Relaxed surfaces of TiO2 (P42/mnm)

Miller indices refer to the conventional cell with roughly a = 4.6 Å, c = 3.0 Å. A slab's termination, or an adsorbate's site, needn't be the most stable one. Unless it was free, the lattice is the bulk crystal's, which may come from another functional.

A (110) slab with H2O added as an adsorbate (H2O25Ti12), relaxed in r2SCAN+U with the first 12 atoms held:
39
Lattice="5.9336 0 0 0 6.5007 0 0 0 23.7387" pbc="T T F"
O 2.957 6.488 6.158
O 5.925 6.492 6.159
O 1.476 2.031 7.211
O 4.444 2.03 7.212
O 1.477 4.441 7.199
O 4.443 4.441 7.199
Ti 1.468 6.486 7.231
Ti 4.433 6.486 7.231
Ti 2.962 3.235 7.493
Ti 5.929 3.239 7.492
O 0 6.48 8.687
O 2.967 6.488 8.685
O 2.965 3.245 9.315
O 5.929 3.245 9.328
Ti 2.967 6.495 10.521
O 1.489 1.292 10.633
O 4.445 1.286 10.631
O 1.488 5.193 10.638
O 4.444 5.192 10.649
Ti 5.931 6.498 10.592
Ti 1.434 3.246 10.675
Ti 4.494 3.248 10.681
O 2.964 3.231 11.888
O 5.93 3.236 11.87
O 0.015 0.01 12.638
O 2.954 6.493 12.612
Ti 2.956 3.247 13.711
Ti 1.499 0.005 13.84
O 1.495 1.999 13.985
O 1.5 4.474 14.01
O 4.408 4.479 13.984
Ti 4.325 6.49 13.989
O 4.415 2.012 14.055
Ti 5.927 3.244 14.241
O 2.941 6.475 15.104
O 5.921 6.478 15.239
H 0.047 5.83 15.949
O 0.028 3.304 16.053
H 5.742 2.515 16.561

A (110) slab with H2O added as an adsorbate (H2O25Ti12), relaxed in r2SCAN+U with the first 12 atoms held:
39
Lattice="5.9336 0 0 0 6.5007 0 0 0 23.7387" pbc="T T F"
O 2.957 6.488 6.158
O 5.925 6.492 6.159
O 1.476 2.031 7.211
O 4.444 2.03 7.212
O 1.477 4.441 7.199
O 4.443 4.441 7.199
Ti 1.468 6.486 7.231
Ti 4.433 6.486 7.231
Ti 2.962 3.235 7.493
Ti 5.929 3.239 7.492
O 0 6.48 8.687
O 2.967 6.488 8.685
O 0.001 3.253 9.326
O 2.967 3.254 9.332
O 1.481 1.307 10.587
O 4.442 1.309 10.585
Ti 1.516 3.166 10.639
Ti 4.441 3.165 10.63
O 4.449 5.175 10.647
Ti 0.012 6.433 10.584
Ti 2.979 6.433 10.609
O 1.472 5.174 10.652
O 2.97 3.216 11.912
O 5.933 3.176 11.871
O 2.976 0.081 12.559
O 5.932 0.098 12.559
Ti 5.927 3.255 13.691
Ti 2.953 3.3 13.871
O 1.418 4.502 13.862
O 4.501 4.502 13.858
Ti 1.432 0.037 13.96
Ti 4.433 0.034 13.958
O 1.493 2.059 14.063
O 4.43 2.074 14.113
O 2.955 6.362 15.094
O 5.92 6.488 15.071
H 2.919 4.906 15.827
O 2.878 3.897 15.936
H 3.623 3.629 16.483

A (110) slab with NH3 added as an adsorbate (H3NO24Ti12), relaxed in r2SCAN+U with the first 12 atoms held:
40
Lattice="5.9336 0 0 0 6.5007 0 0 0 23.7387" pbc="T T F"
O 2.957 6.488 6.158
O 5.925 6.492 6.159
O 1.476 2.031 7.211
O 4.444 2.03 7.212
O 1.477 4.441 7.199
O 4.443 4.441 7.199
Ti 1.468 6.486 7.231
Ti 4.433 6.486 7.231
Ti 2.962 3.235 7.493
Ti 5.929 3.239 7.492
O 0 6.48 8.687
O 2.967 6.488 8.685
O 2.964 3.234 9.314
O 5.926 3.236 9.327
Ti 2.964 6.486 10.525
O 1.488 1.288 10.645
O 4.444 1.282 10.646
O 1.487 5.187 10.623
O 4.442 5.186 10.635
Ti 5.929 6.484 10.594
Ti 1.43 3.237 10.672
Ti 4.491 3.24 10.678
O 5.929 3.242 11.871
O 2.96 3.26 11.883
O 0.02 6.446 12.637
O 2.957 6.459 12.615
Ti 2.95 3.246 13.702
O 1.518 1.988 13.949
Ti 1.502 6.486 13.866
O 4.39 2.006 14.02
O 4.416 4.467 14.029
Ti 4.338 6.468 13.982
O 1.485 4.449 14.104
Ti 5.916 3.206 14.236
O 2.949 6.492 15.108
O 5.927 0.058 15.231
H 0.041 0.83 15.823
N 5.88 2.988 16.14
H 5.001 2.937 16.638
H 0.626 3.475 16.711
